Relaxed structures: amorphous Co77Nb14Ta9

A learned potential made each cell by melting and quenching, and DFT then relaxed it at 0 K.

A cell of the glass, with its volume free (Co77Nb14Ta9), relaxed in r2SCAN:
100
Lattice="10.7485 0 0 0 10.7485 0 0 0 10.7485" pbc="T T T"
Ta 3.995 3.974 0.078
Co 3.562 6.272 0.122
Nb 6.095 6.722 0.221
Co 2.58 1.485 0.28
Co 9.264 7.516 0.53
Co 3.883 8.478 0.578
Co 6.218 3.152 0.729
Co 1.954 9.86 0.672
Nb 8.662 2.831 0.804
Ta 6.961 0.519 1.047
Co 4.157 10.74 1.224
Ta 0.12 0.874 1.288
Co 7.221 8.345 1.536
Co 9.068 9.876 1.476
Co 1.902 3.151 1.687
Co 10.567 3.97 1.698
Nb 8.165 5.403 1.912
Co 0.171 6.187 1.915
Co 0.393 8.737 1.947
Co 2.405 7.376 2.083
Nb 4.425 2.141 2.33
Co 5.636 4.852 2.369
Co 4.79 7.249 2.506
Co 2.246 0.884 2.595
Co 5.49 9.499 2.588
Nb 3.039 5.153 2.756
Co 6.941 2.814 2.887
Co 9.222 7.731 2.857
Co 8.683 1.029 3.117
Ta 2.994 9.44 3.24
Co 0.353 2.205 3.422
Co 7.747 9.583 3.431
Co 6.991 6.94 3.536
Co 9.119 3.415 3.603
Co 6.122 0.616 3.774
Co 0.772 4.466 3.894
Ta 10.405 9.944 3.97
Co 2.703 2.853 4.059
Nb 0.96 7.185 4.162
Co 5.035 3.344 4.487
Co 5.154 5.894 4.488
Ta 9.324 5.797 4.601
Co 3.428 7.467 4.624
Co 7.128 4.492 4.748
Co 1.518 0.695 4.752
Co 7.478 1.956 5.025
Co 8.558 8.122 5.122
Nb 5.766 8.755 5.096
Ta 4.021 0.745 5.246
Co 9.853 1.555 5.251
Co 2.955 5.062 5.373
Co 8.305 10.46 5.517
Co 1.866 9.306 5.589
Ta 1.267 2.917 6.063
Co 0.654 5.409 6.215
Co 6.991 6.523 6.249
Nb 9.131 3.632 6.366
Co 10.482 7.95 6.437
Co 3.706 2.913 6.478
Co 5.245 4.732 6.506
Co 0.057 10.645 6.491
Co 6.25 10.718 6.542
Co 2.211 7.172 6.617
Co 6.26 2.618 6.721
Co 4.492 6.909 6.66
Co 3.833 9.312 6.813
Co 2.253 0.62 7.142
Co 9.313 6.011 7.341
Co 7.96 8.677 7.255
Co 8.32 1.278 7.388
Co 4.722 1.112 7.801
Co 7.23 4.598 7.763
Co 10.599 1.772 7.917
Nb 2.932 5.119 8.132
Ta 1.306 9.044 8.135
Co 9.457 10.091 8.21
Co 0.406 4.138 8.256
Nb 5.769 8.4 8.281
Co 0.778 6.459 8.392
Co 5.073 3.448 8.622
Co 5.318 5.848 8.747
Nb 2.512 2.452 8.807
Co 6.779 0.021 8.892
Co 8.993 3.219 8.896
Co 7.645 6.752 8.891
Co 3.37 7.617 8.891
Co 9.713 7.819 8.886
Co 6.951 2.252 9.241
Nb 3.533 10.313 9.36
Co 0.908 0.449 9.47
Co 9.104 0.852 9.958
Co 8.022 9.119 10.04
Co 7.151 4.608 10.051
Nb 9.716 5.332 10.094
Co 4.913 1.468 10.249
Co 0.276 2.737 10.267
Co 10.472 9.472 10.395
Co 1.539 4.753 10.566
Nb 1.237 7.388 10.636
Co 5.732 9.508 10.619

A cell of the glass, with its volume free (Co77Nb14Ta9), relaxed in r2SCAN:
100
Lattice="10.7515 0 0 0 10.7515 0 0 0 10.7515" pbc="T T T"
Nb 10.503 5.398 0.022
Nb 4.558 3.39 0.094
Nb 0.807 8.37 0.063
Co 3.952 6.047 0.215
Co 7.367 10.166 0.238
Co 10.454 0.132 0.253
Nb 1.785 1.831 0.414
Co 8.329 1.54 0.837
Co 9.227 8.834 1.038
Co 6.148 5.357 1.088
Co 2.443 10.358 1.184
Nb 8.144 6.53 1.305
Co 4.775 9.544 1.471
Co 6.424 2.874 1.572
Co 4.002 1.311 1.767
Co 8.885 3.627 1.774
Co 0.649 3.737 2.004
Co 4.822 7.31 2.005
Co 3.053 3.514 2.12
Nb 2.059 5.89 2.054
Co 2.614 8.253 2.11
Co 10.25 1.725 2.167
Co 0.159 7.471 2.187
Co 7.057 8.743 2.169
Ta 6.3 0.501 2.309
Co 8.855 10.583 2.418
Co 9.913 5.435 2.626
Co 4.652 4.958 2.734
Nb 0.551 9.985 2.694
Ta 1.808 1.866 3.446
Co 9.025 8.016 3.411
Co 4.934 2.599 3.523
Ta 7.115 4.274 3.504
Co 6.502 6.776 3.534
Co 8.001 1.958 3.616
Nb 3.502 10.17 3.551
Co 5.63 8.976 4.065
Co 10.188 3.483 4.193
Nb 3.604 6.815 4.215
Co 0.726 5.892 4.275
Co 1.334 8.198 4.315
Co 7.673 10.064 4.255
Co 10.186 1.16 4.524
Co 2.189 4.149 4.551
Co 8.813 5.837 4.551
Co 5.848 0.824 4.819
Co 9.867 9.622 4.935
Co 4.448 4.452 4.995
Co 1.546 10.617 5.081
Co 3.618 1.713 5.301
Co 7.692 7.917 5.361
Co 6.57 5.725 5.583
Co 10.216 7.355 5.626
Co 8.364 3.811 5.844
Co 6.125 3.052 5.859
Co 4.292 10.175 5.886
Co 1.29 2.378 6.016
Co 5.071 7.67 6.013
Ta 8.09 0.967 6.101
Co 10.642 4.832 6.22
Co 2.907 8.463 6.222
Co 6.491 9.698 6.374
Co 0.714 8.902 6.618
Ta 2.247 5.972 6.693
Co 10.568 0.302 6.787
Co 3.426 3.382 6.883
Co 8.66 6.162 6.871
Co 9.948 2.522 7.045
Co 4.862 5.37 7.101
Co 8.873 9.168 7.186
Ta 2.468 0.393 7.342
Ta 5.359 1.145 7.469
Co 7.044 4.79 7.713
Ta 6.722 7.536 7.823
Co 7.575 2.553 7.908
Ta 10.574 6.908 8.248
Co 4.482 9.321 8.176
Co 9.332 4.378 8.33
Nb 1.097 3.869 8.396
Co 2.077 8.425 8.407
Co 5.374 3.343 8.513
Co 4.078 7.086 8.502
Co 6.861 10.06 8.639
Co 10.747 9.7 8.722
Co 0.621 1.395 8.779
Co 3.477 4.731 8.882
Nb 8.879 0.827 9.054
Co 3.169 2.15 9.06
Co 5.775 5.583 9.499
Co 8.284 6.325 9.469
Co 1.982 6.389 9.631
Co 8.758 8.639 9.565
Co 2.113 10.425 9.65
Co 6.528 1.6 9.981
Nb 4.571 0.198 10.196
Nb 7.718 3.876 10.228
Co 10.24 2.796 10.53
Nb 6.004 7.993 10.499
Co 3.421 8.4 10.488
Co 2.02 4.252 10.745

A cell of the glass, with its volume free (Co77Nb14Ta9), relaxed in r2SCAN:
100
Lattice="10.7516 0 0 0 10.7516 0 0 0 10.7516" pbc="T T T"
Nb 2.121 3.469 0.083
Co 2.74 0.487 0.171
Co 10.651 5.644 0.163
Co 2.397 8.628 0.166
Co 0.323 10.115 0.19
Nb 8.398 4.234 0.251
Co 4.234 5.112 0.343
Co 6.863 10.426 0.394
Co 4.433 2.645 0.618
Co 6.339 6.297 0.842
Co 9.937 2.382 0.953
Co 6.998 1.955 1.144
Co 4.863 0.401 1.259
Co 7.771 8.446 1.644
Ta 5.148 8.59 1.578
Co 0.917 1.004 1.662
Co 3.201 6.944 1.744
Nb 10.597 7.958 1.727
Nb 9.013 0.193 1.79
Co 1.434 5.431 1.94
Co 6.033 4.176 2.079
Co 3.103 1.625 2.239
Co 10.12 4.278 2.264
Co 1.456 3.121 2.43
Nb 2.299 9.534 2.444
Nb 8.174 6.036 2.546
Co 3.612 4.328 2.589
Co 5.273 2.101 2.945
Co 5.156 6.122 3.052
Nb 6.602 10.42 3.195
Nb 7.864 2.824 3.275
Co 10.736 10.254 3.297
Co 10.233 2.085 3.361
Co 10.484 6.183 3.507
Co 4.136 0.107 3.728
Co 8.837 8.946 3.739
Co 6.699 7.922 3.848
Co 4.277 8.122 3.906
Nb 2.202 6.791 4.135
Ta 1.579 1.013 4.338
Co 3.302 2.826 4.357
Co 0.257 8.238 4.445
Co 8.524 0.628 4.508
Ta 0.941 4.049 4.516
Co 6.855 5.122 4.542
Co 9.21 4.466 4.697
Co 5.527 3.279 4.889
Co 8.621 6.961 4.932
Co 4.235 5.344 5.142
Co 2.621 9.481 5.062
Co 6.287 1.051 5.264
Co 5.159 9.511 5.502
Co 10.137 1.906 5.642
Co 10.212 10.127 5.677
Co 3.825 1.016 5.943
Co 10.702 6.085 5.869
Co 7.727 3.124 5.971
Ta 6.056 6.955 6.08
Nb 7.677 9.466 6.154
Co 3.616 7.554 6.276
Co 1.694 2.537 6.395
Co 2.09 5.282 6.367
Co 3.75 3.519 6.628
Co 1.47 0.156 6.757
Co 8.167 5.567 6.773
Ta 1.239 8.259 6.818
Co 5.949 4.591 6.931
Co 9.599 7.797 6.876
Nb 10.135 3.895 7.111
Co 8.089 1.16 7.223
Co 5.717 2.332 7.194
Co 3.492 9.745 7.285
Co 5.564 0.062 7.444
Co 0.057 1.493 7.912
Co 5.432 8.307 8
Ta 3.834 5.777 8.108
Co 9.9 9.949 8.146
Co 0.901 5.901 8.349
Co 1.877 3.755 8.391
Co 8.059 7.91 8.415
Ta 3.192 1.492 8.458
Co 7.811 3.519 8.454
Co 2.816 7.949 8.689
Co 9.298 5.744 8.814
Co 7.298 10.113 8.76
Co 4.42 3.598 9.024
Ta 6.591 5.912 9.023
Co 1.64 10.114 8.975
Ta 6.08 1.626 9.539
Co 10.434 3.632 9.542
Nb 0.089 7.942 9.515
Nb 8.92 1.311 9.696
Nb 4.436 9.854 9.718
Co 0.836 1.575 10.007
Co 4.457 7.253 10.24
Co 6.596 8.281 10.211
Co 2.134 6.267 10.427
Co 8.869 9.336 10.395
Co 6.178 3.938 10.521
Co 8.597 6.96 10.716

A cell of the glass, with its volume free (Co77Nb14Ta9), relaxed in r2SCAN:
100
Lattice="10.756 0 0 0 10.756 0 0 0 10.756" pbc="T T T"
Co 6.302 10.193 0.099
Co 5.024 4.467 0.178
Co 7.39 5.176 0.282
Co 2.348 9.47 0.362
Nb 10.004 5.625 0.793
Co 4.295 0.308 0.85
Co 2.138 1.178 0.879
Ta 6.181 2.11 0.92
Ta 4.442 8.421 1.224
Nb 0.241 2.894 1.319
Co 8.534 1.242 1.388
Co 5.902 6.484 1.401
Co 7.35 8.308 1.553
Co 3.642 5.874 1.65
Ta 0.237 10.363 1.702
Ta 1.543 7.423 1.788
Co 9.748 7.941 1.854
Co 8.203 3.661 1.985
Co 1.4 4.902 2.143
Ta 3.397 3.313 2.205
Co 5.887 4.244 2.293
Co 2.674 9.932 2.619
Co 8.587 10.118 2.58
Co 7.85 6.177 2.716
Nb 6.107 10.39 2.848
Co 4.016 1.077 3.209
Co 1.372 1.378 3.175
Co 9.824 4.766 3.212
Co 6.616 2.042 3.427
Co 3.377 7.673 3.46
Co 5.982 7.939 3.491
Nb 9.4 2.088 3.716
Co 5.18 5.813 3.772
Co 0.804 8.827 3.822
Co 0.432 6.505 3.966
Co 0.847 3.684 4.141
Nb 8.821 8.18 4.224
Co 10.211 10.612 4.336
Nb 7.412 4.337 4.421
Nb 2.841 5.389 4.392
Co 4.259 9.572 4.381
Co 4.951 3.407 4.519
Co 7.737 0.179 4.69
Co 2.784 2.471 4.759
Co 2.288 0.007 4.859
Co 9.267 5.848 5.321
Co 6.893 6.672 5.29
Co 0.668 1.755 5.51
Co 4.506 7.362 5.525
Co 2.067 7.788 5.546
Nb 4.912 1.058 5.7
Co 7.447 2.344 5.707
Nb 6.34 9.182 5.912
Co 1.033 5.403 6.125
Co 9.3 1.106 6.233
Co 10.598 7.554 6.247
Co 3.443 3.786 6.415
Co 5.25 5.272 6.386
Co 8.807 9.52 6.384
Nb 9.953 3.744 6.492
Ta 0.516 9.967 6.487
Co 7.546 4.627 6.976
Nb 3.417 9.459 6.962
Co 2.28 1.073 7.112
Co 5.824 3.023 7.167
Co 7.147 0.563 7.267
Nb 8.224 7.078 7.348
Ta 3.076 6.309 7.584
Co 5.487 7.517 7.716
Co 1.672 3.835 7.846
Co 0.135 1.77 7.915
Co 8.408 2.535 8.063
Co 1.58 8.219 8.095
Co 3.783 2.275 8.158
Co 9.324 0.141 8.324
Co 5.43 9.93 8.339
Co 9.921 8.62 8.398
Co 7.553 9.212 8.531
Nb 0.16 6.123 8.595
Co 4.302 4.409 8.678
Co 6.362 5.677 8.844
Co 5.617 1.266 9.018
Co 8.674 4.883 8.983
Ta 0.989 10.352 9.339
Co 3.437 0.281 9.407
Co 6.532 3.379 9.414
Co 10.549 3.589 9.409
Co 3.818 8.672 9.396
Co 1.735 2.148 9.571
Co 7.763 1.016 9.782
Co 4.449 6.482 10.007
Co 8.554 7.101 9.976
Co 6.337 7.917 10.072
Co 2.257 7.097 10.193
Co 10.196 1.233 10.343
Nb 2.206 4.658 10.378
Co 0.206 8.111 10.433
Co 3.936 2.482 10.452
Co 8.606 3.094 10.558
Ta 8.905 9.617 10.665
